Relaxed crystal structures

Ag2In (C2/c), relaxed in r2SCAN:
{"group": "C2/c", "cell": {"a": 8.944, "b": 5.201, "c": 5.793, "beta": 122.66}, "sites": [["Ag", "8f", 0.1663, 0.0868, 0.2551], ["In", "4e", 0, 0.5982, 0.25]]}

ZrAg2 (I4/mmm), relaxed in r2SCAN:
{"group": "I4/mmm", "cell": {"a": 3.537, "c": 9.066}, "sites": [["Zr", "2a", 0, 0, 0], ["Ag", "4e", 0, 0, 0.3274]]}

Ag2Cd (C2/c), relaxed in r2SCAN:
{"group": "C2/c", "cell": {"a": 8.812, "b": 5.081, "c": 5.763, "beta": 122.29}, "sites": [["Ag", "8f", 0.1665, 0.0846, 0.2517], ["Cd", "4e", 0, 0.5884, 0.25]]}
